Relaxed structures from a DFT study of Mn on Cu's site at the 1/2⟨110⟩ edge dislocation in Cu (Fm-3m)

They can include metastable forms and reference structures, such as a clean host or a free molecule. Learned potentials proposed many of the starting structures, and made any amorphous part.

The defect in the dipole's cell (Cu743Mn, net moment 3.7 μB), relaxed in PBEsol with the first 506 atoms held:
744
Lattice="39.2928 0 0 0.0652 24.6673 2.1821 0 0 8.7284" pbc="T T T"
Cu 5.089 1.185 0.643
Cu 7.713 1.241 0.63
Cu 12.999 1.242 0.629
Cu 15.63 1.194 0.639
Cu 10.354 1.254 0.627
Cu 18.799 7.198 0.646
Cu 36.534 0.855 0.705
Cu 39.145 0.963 0.687
Cu 2.47 1.083 0.664
Cu 4.413 7.314 0.707
Cu 16.393 7.328 0.745
Cu 6.801 7.376 0.841
Cu 14.007 7.36 0.882
Cu 9.194 7.347 0.952
Cu 11.606 7.337 0.968
Cu 11.69 3.262 1.247
Cu 1.09 3.043 1.344
Cu 3.714 3.163 1.313
Cu 6.355 3.248 1.277
Cu 14.358 3.248 1.267
Cu 17.007 3.177 1.303
Cu 9.016 3.266 1.251
Cu 25.071 9.005 1.345
Cu 27.552 8.967 1.328
Cu 30.038 8.955 1.322
Cu 32.524 8.962 1.328
Cu 35.009 8.998 1.342
Cu 35.184 2.846 1.381
Cu 37.776 2.931 1.367
Cu 22.6 9.085 1.366
Cu 37.483 9.075 1.36
Cu 0.648 9.191 1.385
Cu 20.147 9.207 1.397
Cu 3.089 9.328 1.43
Cu 17.708 9.346 1.448
Cu 34.923 15.206 1.37
Cu 37.361 15.303 1.44
Cu 5.526 9.432 1.498
Cu 15.269 9.433 1.52
Cu 0.508 15.44 1.487
Cu 2.964 15.559 1.514
Cu 5.437 15.64 1.531
Cu 15.375 15.643 1.532
Cu 7.921 15.679 1.546
Cu 12.893 15.679 1.548
Cu 10.399 9.442 1.607
Cu 12.832 9.444 1.587
Cu 7.966 9.455 1.571
Cu 10.407 15.689 1.554
Cu 10.356 5.27 1.825
Cu 13.034 5.269 1.841
Cu 4.961 5.233 1.935
Cu 15.742 5.24 1.909
Cu 7.671 5.276 1.856
Cu 38.989 5.01 2.039
Cu 2.3 5.124 2.001
Cu 18.425 5.138 1.986
Cu 33.853 4.858 2.071
Cu 36.414 4.918 2.061
Cu 28.811 11.034 2.053
Cu 31.277 11.031 2.054
Cu 33.744 11.046 2.075
Cu 23.883 11.112 2.106
Cu 26.346 11.054 2.075
Cu 36.209 11.102 2.103
Cu 21.429 11.22 2.137
Cu 38.665 11.208 2.132
Cu 1.818 11.341 2.164
Cu 18.982 11.357 2.171
Cu 4.266 11.46 2.203
Cu 6.72 11.522 2.248
Cu 16.533 11.468 2.212
Cu 36.041 17.319 2.158
Cu 38.456 17.451 2.243
Cu 37.963 23.549 2.213
Cu 1.288 23.669 2.191
Cu 3.9 23.779 2.171
Cu 6.506 23.856 2.16
Cu 9.114 23.892 2.158
Cu 11.727 23.894 2.159
Cu 14.338 23.862 2.16
Cu 9.175 11.532 2.286
Cu 11.625 11.528 2.291
Cu 14.078 11.518 2.26
Cu 1.626 17.575 2.27
Cu 4.123 17.67 2.273
Cu 6.636 17.729 2.274
Cu 14.188 17.732 2.275
Cu 16.699 17.677 2.273
Cu 9.154 17.755 2.276
Cu 11.671 17.755 2.277
Cu 3.779 1.138 2.835
Cu 6.399 1.22 2.817
Cu 14.316 1.224 2.814
Cu 16.941 1.15 2.831
Cu 9.031 1.251 2.81
Cu 11.678 1.251 2.809
Cu 24.998 6.94 2.784
Cu 27.512 6.899 2.781
Cu 30.03 6.886 2.78
Cu 32.547 6.896 2.782
Cu 35.064 6.934 2.784
Cu 22.495 7.017 2.787
Cu 37.572 7.008 2.784
Cu 0.765 7.115 2.794
Cu 20.02 7.13 2.805
Cu 3.209 7.248 2.841
Cu 32.5 13.112 2.784
Cu 34.956 13.138 2.828
Cu 35.231 0.814 2.894
Cu 37.838 0.906 2.879
Cu 1.16 1.023 2.858
Cu 17.591 7.269 2.869
Cu 37.408 13.226 2.871
Cu 0.561 13.357 2.907
Cu 3.01 13.484 2.937
Cu 17.794 13.494 2.938
Cu 5.608 7.36 2.953
Cu 15.2 7.36 2.996
Cu 5.47 13.57 2.965
Cu 7.936 13.607 2.993
Cu 10.403 13.612 3.007
Cu 12.869 13.604 2.997
Cu 15.334 13.572 2.97
Cu 0.148 19.567 3.039
Cu 2.738 19.674 3.008
Cu 5.306 19.753 2.991
Cu 7.864 19.8 2.985
Cu 10.417 19.815 2.985
Cu 12.971 19.803 2.987
Cu 15.529 19.76 2.993
Cu 12.81 7.347 3.118
Cu 7.995 7.365 3.088
Cu 36.807 19.45 3.092
Cu 10.399 7.336 3.155
Cu 7.683 3.263 3.444
Cu 10.353 3.264 3.428
Cu 13.026 3.259 3.437
Cu 39.077 2.984 3.539
Cu 2.4 3.104 3.512
Cu 5.032 3.214 3.477
Cu 15.685 3.222 3.467
Cu 23.833 9.04 3.537
Cu 26.311 8.982 3.518
Cu 28.795 8.958 3.506
Cu 31.281 8.956 3.506
Cu 33.767 8.975 3.517
Cu 36.248 9.031 3.533
Cu 36.479 2.884 3.558
Cu 21.371 9.142 3.562
Cu 38.715 9.129 3.553
Cu 1.87 9.259 3.587
Cu 18.926 9.278 3.602
Cu 4.307 9.389 3.643
Cu 36.143 15.245 3.589
Cu 38.58 15.371 3.648
Cu 14.05 9.445 3.74
Cu 16.489 9.4 3.664
Cu 6.747 9.452 3.719
Cu 1.733 15.503 3.684
Cu 4.199 15.605 3.705
Cu 16.613 15.611 3.704
Cu 6.678 15.664 3.721
Cu 9.164 15.687 3.733
Cu 11.65 15.686 3.735
Cu 14.135 15.665 3.723
Cu 38.032 21.527 3.731
Cu 1.356 21.648 3.703
Cu 3.956 21.751 3.683
Cu 6.545 21.821 3.673
Cu 14.296 21.827 3.674
Cu 9.128 21.856 3.671
Cu 11.711 21.858 3.672
Cu 9.183 9.448 3.778
Cu 11.615 9.441 3.786
Cu 9.018 5.274 4.016
Cu 11.693 5.269 4.009
Cu 17.093 5.196 4.133
Cu 6.315 5.265 4.074
Cu 14.385 5.262 4.051
Cu 35.132 4.884 4.25
Cu 37.699 4.961 4.234
Cu 0.993 5.065 4.204
Cu 19.741 5.077 4.194
Cu 3.622 5.183 4.154
Cu 27.579 11.041 4.244
Cu 30.044 11.031 4.232
Cu 32.511 11.035 4.245
Cu 32.575 4.841 4.255
Cu 25.114 11.077 4.273
Cu 34.978 11.068 4.271
Cu 37.438 11.149 4.3
Cu 22.654 11.16 4.304
Cu 0.595 11.273 4.329
Cu 20.205 11.288 4.336
Cu 5.203 23.822 4.347
Cu 15.642 23.831 4.346
Cu 7.809 23.879 4.34
Cu 10.42 23.897 4.341
Cu 13.033 23.882 4.341
Cu 3.041 11.406 4.365
Cu 17.758 11.419 4.373
Cu 5.492 11.499 4.407
Cu 15.305 11.501 4.418
Cu 37.243 17.382 4.391
Cu 0.389 17.517 4.444
Cu 36.653 23.495 4.406
Cu 39.272 23.609 4.384
Cu 2.595 23.727 4.363
Cu 7.948 11.531 4.452
Cu 10.4 11.53 4.475
Cu 12.851 11.526 4.461
Cu 2.872 17.626 4.455
Cu 5.379 17.704 4.455
Cu 7.895 17.745 4.457
Cu 12.93 17.747 4.459
Cu 15.445 17.709 4.456
Cu 10.413 17.758 4.459
Cu 2.47 1.083 5.029
Cu 5.089 1.185 5.007
Cu 7.713 1.241 4.994
Cu 12.999 1.242 4.993
Cu 15.63 1.194 5.003
Cu 10.354 1.254 4.991
Cu 26.254 6.915 4.964
Cu 28.771 6.889 4.962
Cu 31.288 6.888 4.963
Cu 33.806 6.911 4.966
Cu 23.744 6.974 4.967
Cu 36.32 6.966 4.966
Cu 21.253 7.069 4.975
Cu 38.819 7.058 4.969
Cu 1.993 7.179 4.992
Cu 18.799 7.198 5.011
Cu 33.728 13.119 4.987
Cu 36.183 13.174 5.033
Cu 36.534 0.855 5.07
Cu 39.145 0.963 5.051
Cu 4.413 7.314 5.071
Cu 16.393 7.328 5.109
Cu 38.631 13.289 5.072
Cu 1.784 13.423 5.105
Cu 19.02 13.436 5.105
Cu 4.239 13.533 5.133
Cu 16.565 13.54 5.136
Cu 6.801 7.376 5.206
Cu 14.007 7.36 5.246
Cu 6.703 13.594 5.162
Cu 9.17 13.612 5.185
Cu 11.636 13.61 5.187
Cu 14.101 13.593 5.167
Cu 38.132 19.508 5.243
Cu 1.447 19.623 5.204
Cu 4.023 19.717 5.18
Cu 6.586 19.781 5.169
Cu 9.141 19.811 5.166
Cu 11.694 19.812 5.167
Cu 14.249 19.785 5.171
Cu 9.194 7.347 5.316
Cu 11.606 7.337 5.332
Cu 6.355 3.248 5.641
Cu 14.358 3.248 5.632
Cu 9.016 3.266 5.615
Cu 11.69 3.262 5.612
Cu 35.184 2.846 5.746
Cu 37.776 2.931 5.731
Cu 1.09 3.043 5.708
Cu 3.714 3.163 5.677
Cu 17.007 3.177 5.668
Cu 25.071 9.005 5.709
Cu 27.552 8.967 5.693
Cu 30.038 8.955 5.686
Cu 32.524 8.962 5.692
Cu 35.009 8.998 5.707
Cu 22.6 9.085 5.73
Cu 37.483 9.075 5.724
Cu 34.923 15.206 5.734
Cu 0.648 9.191 5.75
Cu 20.147 9.207 5.761
Cu 3.089 9.328 5.794
Cu 17.708 9.346 5.812
Cu 37.361 15.303 5.804
Cu 5.526 9.432 5.862
Cu 15.269 9.433 5.884
Cu 7.966 9.455 5.936
Cu 0.508 15.44 5.851
Cu 2.964 15.559 5.878
Cu 5.437 15.64 5.896
Cu 15.375 15.643 5.896
Cu 7.921 15.679 5.91
Cu 10.407 15.689 5.918
Cu 12.893 15.679 5.912
Cu 36.717 21.469 5.93
Cu 39.343 21.589 5.898
Cu 2.658 21.703 5.874
Cu 5.251 21.791 5.859
Cu 7.837 21.843 5.854
Cu 13.003 21.847 5.855
Cu 15.589 21.798 5.86
Cu 10.42 21.861 5.854
Cu 10.399 9.442 5.971
Cu 12.832 9.444 5.951
Cu 7.671 5.276 6.22
Cu 10.356 5.27 6.189
Cu 13.034 5.268 6.205
Cu 18.425 5.138 6.35
Cu 4.961 5.233 6.299
Cu 15.742 5.24 6.273
Cu 33.853 4.858 6.435
Cu 36.414 4.918 6.425
Cu 38.989 5.01 6.403
Cu 2.3 5.124 6.365
Cu 28.811 11.034 6.417
Cu 31.277 11.031 6.418
Cu 33.744 11.046 6.439
Cu 26.346 11.054 6.439
Cu 23.883 11.112 6.471
Cu 36.209 11.102 6.468
Cu 21.429 11.22 6.501
Cu 38.665 11.208 6.496
Cu 1.818 11.341 6.528
Cu 18.982 11.357 6.535
Cu 36.041 17.319 6.522
Cu 3.9 23.779 6.536
Cu 6.506 23.856 6.524
Cu 9.114 23.892 6.523
Cu 11.727 23.894 6.523
Cu 14.338 23.862 6.525
Cu 4.266 11.46 6.567
Cu 6.72 11.522 6.612
Cu 9.175 11.532 6.65
Cu 14.078 11.518 6.624
Cu 16.533 11.468 6.577
Cu 38.456 17.451 6.607
Cu 1.626 17.575 6.634
Cu 4.123 17.67 6.637
Cu 6.636 17.729 6.638
Cu 14.188 17.732 6.639
Cu 16.699 17.677 6.637
Cu 9.154 17.755 6.641
Cu 11.671 17.755 6.642
Cu 37.963 23.549 6.577
Cu 1.288 23.669 6.555
Cu 11.625 11.528 6.655
Cu 24.998 6.94 7.148
Cu 27.512 6.899 7.145
Cu 30.03 6.886 7.144
Cu 32.547 6.896 7.146
Cu 35.064 6.934 7.148
Cu 37.572 7.008 7.148
Cu 32.5 13.112 7.148
Cu 37.838 0.906 7.243
Cu 1.16 1.023 7.222
Cu 3.779 1.138 7.199
Cu 6.399 1.22 7.181
Cu 14.316 1.224 7.178
Cu 16.941 1.15 7.195
Cu 9.031 1.251 7.173
Cu 11.678 1.251 7.173
Cu 22.495 7.017 7.151
Cu 0.765 7.115 7.157
Cu 20.02 7.13 7.168
Cu 3.209 7.248 7.204
Cu 17.591 7.269 7.233
Cu 34.956 13.138 7.192
Cu 37.408 13.226 7.235
Cu 35.231 0.814 7.258
Cu 5.608 7.36 7.316
Cu 0.561 13.357 7.271
Cu 3.01 13.484 7.302
Cu 17.794 13.494 7.303
Cu 5.47 13.57 7.33
Cu 15.334 13.572 7.334
Cu 7.864 19.8 7.349
Cu 10.417 19.815 7.349
Cu 15.2 7.36 7.36
Cu 7.936 13.607 7.357
Cu 10.403 13.612 7.371
Cu 12.869 13.604 7.362
Cu 0.148 19.567 7.403
Cu 2.738 19.674 7.372
Cu 5.306 19.753 7.355
Cu 12.971 19.803 7.351
Cu 15.529 19.76 7.357
Cu 10.399 7.336 7.519
Cu 12.809 7.347 7.482
Cu 7.995 7.365 7.452
Cu 36.807 19.45 7.456
Cu 5.032 3.214 7.841
Cu 15.685 3.222 7.83
Cu 7.683 3.263 7.808
Cu 10.353 3.264 7.792
Cu 13.026 3.259 7.801
Cu 36.479 2.884 7.921
Cu 39.077 2.984 7.902
Cu 2.4 3.104 7.875
Cu 23.833 9.04 7.901
Cu 26.311 8.982 7.882
Cu 28.795 8.958 7.869
Cu 31.281 8.956 7.869
Cu 33.767 8.975 7.881
Cu 36.248 9.031 7.896
Cu 21.371 9.142 7.926
Cu 38.715 9.129 7.917
Cu 1.87 9.259 7.951
Cu 18.926 9.278 7.965
Cu 4.307 9.389 8.007
Cu 16.489 9.4 8.028
Cu 36.143 15.245 7.954
Cu 38.58 15.371 8.013
Cu 1.733 15.503 8.049
Cu 3.956 21.751 8.048
Cu 6.545 21.821 8.037
Cu 14.296 21.827 8.038
Cu 9.128 21.856 8.036
Cu 11.711 21.858 8.036
Cu 9.183 9.448 8.142
Cu 14.05 9.445 8.104
Cu 6.747 9.452 8.083
Cu 4.199 15.605 8.07
Cu 16.613 15.611 8.069
Cu 6.678 15.664 8.086
Cu 9.164 15.687 8.098
Cu 11.65 15.686 8.099
Cu 14.135 15.665 8.088
Cu 38.032 21.527 8.095
Cu 1.356 21.648 8.067
Cu 11.615 9.441 8.15
Cu 6.315 5.265 8.438
Cu 9.018 5.274 8.38
Cu 11.693 5.269 8.373
Cu 14.385 5.262 8.414
Cu 3.622 5.183 8.518
Cu 17.093 5.196 8.497
Cu 32.575 4.841 8.619
Cu 35.132 4.884 8.613
Cu 37.699 4.961 8.597
Cu 0.993 5.065 8.568
Cu 19.741 5.077 8.558
Cu 27.579 11.041 8.608
Cu 30.044 11.031 8.596
Cu 32.511 11.035 8.608
Cu 25.114 11.077 8.637
Cu 34.978 11.068 8.635
Cu 37.438 11.149 8.663
Cu 22.654 11.16 8.668
Cu 0.595 11.273 8.693
Cu 20.205 11.288 8.699
Cu 3.041 11.406 8.729
Cu 17.758 11.419 8.737
Cu 39.272 23.609 8.749
Cu 2.595 23.727 8.727
Cu 5.203 23.822 8.711
Cu 15.642 23.831 8.711
Cu 7.809 23.879 8.705
Cu 10.42 23.897 8.706
Cu 13.033 23.882 8.706
Cu 5.492 11.499 8.771
Cu 7.948 11.531 8.816
Cu 10.4 11.53 8.839
Cu 12.851 11.526 8.825
Cu 15.305 11.501 8.782
Cu 37.243 17.382 8.756
Cu 0.389 17.517 8.809
Cu 2.872 17.626 8.82
Cu 5.379 17.704 8.82
Cu 7.895 17.745 8.822
Cu 12.93 17.747 8.823
Cu 15.445 17.709 8.821
Cu 10.413 17.758 8.824
Cu 36.653 23.495 8.771
Cu 26.254 6.915 9.328
Cu 28.771 6.889 9.326
Cu 31.288 6.888 9.327
Cu 33.806 6.911 9.329
Cu 23.744 6.974 9.331
Cu 36.32 6.966 9.33
Cu 21.253 7.069 9.338
Cu 38.819 7.058 9.332
Cu 1.993 7.179 9.356
Cu 33.728 13.119 9.352
Cu 36.183 13.174 9.398
Cu 38.631 13.289 9.437
Cu 1.784 13.423 9.47
Cu 19.02 13.436 9.47
Cu 4.239 13.533 9.498
Cu 16.565 13.54 9.501
Cu 6.703 13.594 9.527
Cu 9.17 13.612 9.549
Cu 14.101 13.593 9.532
Cu 4.023 19.717 9.545
Cu 6.586 19.781 9.534
Cu 9.141 19.811 9.531
Cu 11.694 19.812 9.532
Cu 14.249 19.785 9.536
Cu 11.636 13.61 9.552
Cu 38.132 19.508 9.608
Cu 1.447 19.623 9.568
Cu 2.658 21.703 10.239
Cu 5.251 21.791 10.224
Cu 7.837 21.843 10.218
Cu 13.003 21.847 10.22
Cu 15.589 21.798 10.224
Cu 10.42 21.861 10.219
Cu 36.717 21.469 10.295
Cu 39.343 21.589 10.263
Cu 26.096 0.793 0.71
Cu 28.716 0.762 0.717
Cu 31.322 0.751 0.716
Cu 33.929 0.783 0.716
Cu 23.478 0.874 0.705
Cu 20.87 0.976 0.683
Cu 18.251 1.097 0.66
Cu 19.637 3.057 1.338
Cu 27.433 2.802 1.382
Cu 30.02 2.788 1.386
Cu 32.6 2.798 1.386
Cu 22.246 2.946 1.364
Cu 24.846 2.854 1.377
Cu 25.18 15.211 1.364
Cu 22.741 15.308 1.435
Cu 20.303 15.45 1.482
Cu 17.848 15.568 1.511
Cu 28.849 17.3 1.913
Cu 31.259 17.297 1.919
Cu 21.042 5.022 2.032
Cu 26.449 17.278 2.006
Cu 33.654 17.268 2.022
Cu 28.745 4.834 2.071
Cu 31.299 4.833 2.074
Cu 23.625 4.926 2.055
Cu 26.189 4.864 2.066
Cu 24.062 17.316 2.149
Cu 21.653 17.459 2.236
Cu 27.446 23.421 2.25
Cu 30.082 23.392 2.248
Cu 32.721 23.401 2.246
Cu 24.79 23.474 2.238
Cu 35.345 23.451 2.234
Cu 22.176 23.561 2.212
Cu 19.558 23.683 2.189
Cu 16.946 23.79 2.17
Cu 19.193 17.586 2.267
Cu 25.143 13.146 2.827
Cu 27.597 13.119 2.783
Cu 30.048 13.113 2.765
Cu 30.016 0.748 2.898
Cu 24.791 0.82 2.887
Cu 27.401 0.764 2.892
Cu 32.626 0.762 2.9
Cu 22.178 0.917 2.876
Cu 19.561 1.037 2.855
Cu 22.69 13.235 2.871
Cu 20.244 13.369 2.907
Cu 20.69 19.578 3.04
Cu 18.097 19.684 3.009
Cu 23.335 19.456 3.099
Cu 26.043 19.374 3.192
Cu 28.74 19.373 3.231
Cu 31.414 19.369 3.225
Cu 34.111 19.375 3.172
Cu 20.945 2.996 3.534
Cu 18.323 3.12 3.504
Cu 26.4 15.199 3.508
Cu 28.835 15.202 3.457
Cu 31.267 15.196 3.459
Cu 33.703 15.189 3.514
Cu 26.14 2.824 3.56
Cu 28.725 2.788 3.565
Cu 31.309 2.786 3.568
Cu 33.892 2.818 3.567
Cu 23.549 2.892 3.553
Cu 23.959 15.249 3.586
Cu 21.523 15.379 3.643
Cu 19.078 15.514 3.681
Cu 22.099 21.537 3.728
Cu 19.484 21.66 3.704
Cu 16.884 21.761 3.683
Cu 24.733 21.428 3.786
Cu 27.415 21.386 3.816
Cu 30.085 21.381 3.807
Cu 32.75 21.379 3.799
Cu 35.4 21.422 3.766
Cu 27.643 17.295 4.132
Cu 30.052 17.307 4.084
Cu 32.459 17.281 4.143
Cu 24.909 4.889 4.245
Cu 22.338 4.969 4.227
Cu 27.468 4.844 4.252
Cu 30.022 4.829 4.254
Cu 25.253 17.28 4.264
Cu 34.846 17.278 4.275
Cu 22.861 17.387 4.382
Cu 20.428 17.527 4.438
Cu 26.115 23.423 4.414
Cu 28.762 23.397 4.43
Cu 31.404 23.393 4.431
Cu 34.035 23.42 4.424
Cu 23.484 23.506 4.406
Cu 20.867 23.621 4.383
Cu 18.251 23.74 4.361
Cu 17.949 17.636 4.453
Cu 20.872 0.974 5.048
Cu 18.251 1.097 5.025
Cu 26.37 13.128 4.985
Cu 28.823 13.115 4.951
Cu 31.274 13.112 4.952
Cu 23.915 13.182 5.032
Cu 26.096 0.791 5.068
Cu 28.706 0.751 5.077
Cu 31.321 0.75 5.081
Cu 33.929 0.783 5.08
Cu 23.488 0.863 5.065
Cu 21.467 13.3 5.072
Cu 21.999 19.516 5.244
Cu 19.388 19.634 5.203
Cu 16.811 19.727 5.181
Cu 24.682 19.409 5.33
Cu 35.466 19.403 5.312
Cu 27.399 19.377 5.405
Cu 30.078 19.372 5.414
Cu 32.758 19.366 5.387
Cu 30.051 15.202 5.632
Cu 27.432 2.8 5.746
Cu 30.016 2.783 5.748
Cu 22.25 2.94 5.726
Cu 24.846 2.852 5.74
Cu 19.637 3.057 5.702
Cu 25.18 15.212 5.73
Cu 27.618 15.198 5.659
Cu 32.484 15.189 5.663
Cu 32.599 2.797 5.75
Cu 22.741 15.31 5.799
Cu 20.303 15.45 5.847
Cu 17.847 15.568 5.876
Cu 23.407 21.477 5.931
Cu 20.791 21.599 5.897
Cu 18.182 21.714 5.874
Cu 26.071 21.398 5.969
Cu 28.757 21.383 5.989
Cu 31.416 21.378 5.989
Cu 34.078 21.392 5.966
Cu 28.847 17.304 6.275
Cu 31.259 17.298 6.283
Cu 28.745 4.833 6.435
Cu 31.298 4.832 6.437
Cu 23.626 4.925 6.419
Cu 26.189 4.863 6.431
Cu 21.044 5.02 6.395
Cu 26.447 17.285 6.37
Cu 33.654 17.268 6.386
Cu 24.061 17.323 6.511
Cu 16.946 23.79 6.535
Cu 21.651 17.46 6.601
Cu 19.192 17.585 6.63
Cu 27.435 23.404 6.601
Cu 30.081 23.392 6.614
Cu 32.721 23.401 6.611
Cu 24.801 23.457 6.59
Cu 35.345 23.451 6.599
Cu 22.178 23.56 6.577
Cu 19.558 23.682 6.554
Cu 27.598 13.116 7.146
Cu 30.049 13.112 7.128
Cu 22.181 0.916 7.239
Cu 19.561 1.037 7.218
Cu 25.142 13.145 7.191
Cu 22.69 13.235 7.235
Cu 30.013 0.747 7.261
Cu 24.791 0.823 7.253
Cu 27.401 0.768 7.258
Cu 32.626 0.762 7.263
Cu 20.244 13.369 7.271
Cu 20.685 19.578 7.403
Cu 18.096 19.684 7.373
Cu 34.112 19.375 7.536
Cu 23.318 19.455 7.455
Cu 26.043 19.384 7.562
Cu 28.748 19.371 7.593
Cu 31.416 19.369 7.589
Cu 28.837 15.196 7.819
Cu 31.268 15.196 7.823
Cu 26.14 2.824 7.926
Cu 28.725 2.789 7.929
Cu 31.308 2.786 7.931
Cu 33.891 2.817 7.931
Cu 23.549 2.893 7.917
Cu 20.946 2.996 7.897
Cu 18.324 3.12 7.868
Cu 23.96 15.249 7.948
Cu 26.401 15.195 7.87
Cu 33.704 15.189 7.878
Cu 21.523 15.379 8.008
Cu 19.078 15.514 8.045
Cu 16.884 21.761 8.048
Cu 24.731 21.425 8.114
Cu 27.418 21.383 8.145
Cu 35.4 21.422 8.131
Cu 22.097 21.537 8.099
Cu 19.484 21.66 8.065
Cu 30.085 21.38 8.179
Cu 32.75 21.379 8.161
Cu 30.054 17.305 8.449
Cu 27.647 17.281 8.489
Cu 32.46 17.28 8.507
Cu 27.468 4.844 8.616
Cu 30.021 4.829 8.618
Cu 24.908 4.89 8.609
Cu 22.338 4.969 8.591
Cu 25.258 17.276 8.622
Cu 34.847 17.278 8.639
Cu 22.863 17.385 8.747
Cu 20.869 23.621 8.747
Cu 18.252 23.739 8.726
Cu 20.428 17.526 8.803
Cu 17.949 17.636 8.817
Cu 26.116 23.432 8.775
Cu 28.754 23.394 8.792
Cu 31.402 23.392 8.795
Cu 34.034 23.419 8.789
Cu 23.492 23.503 8.768
Cu 26.371 13.127 9.349
Cu 28.824 13.115 9.315
Cu 31.275 13.11 9.316
Cu 23.915 13.182 9.396
Cu 21.466 13.3 9.436
Cu 16.811 19.726 9.546
Cu 21.994 19.517 9.61
Cu 19.387 19.634 9.568
Cu 24.647 19.39 9.672
Cu 35.466 19.403 9.676
Cu 27.42 19.354 9.758
Cu 30.083 19.372 9.78
Cu 32.759 19.366 9.751
Cu 27.619 15.196 10.022
Cu 30.052 15.198 9.997
Cu 32.484 15.189 10.027
Cu 18.181 21.714 10.238
Mn 26.07 21.39 10.328
Cu 34.078 21.392 10.33
Cu 23.414 21.477 10.296
Cu 20.784 21.6 10.262
Cu 28.746 21.382 10.355
Cu 31.423 21.378 10.354
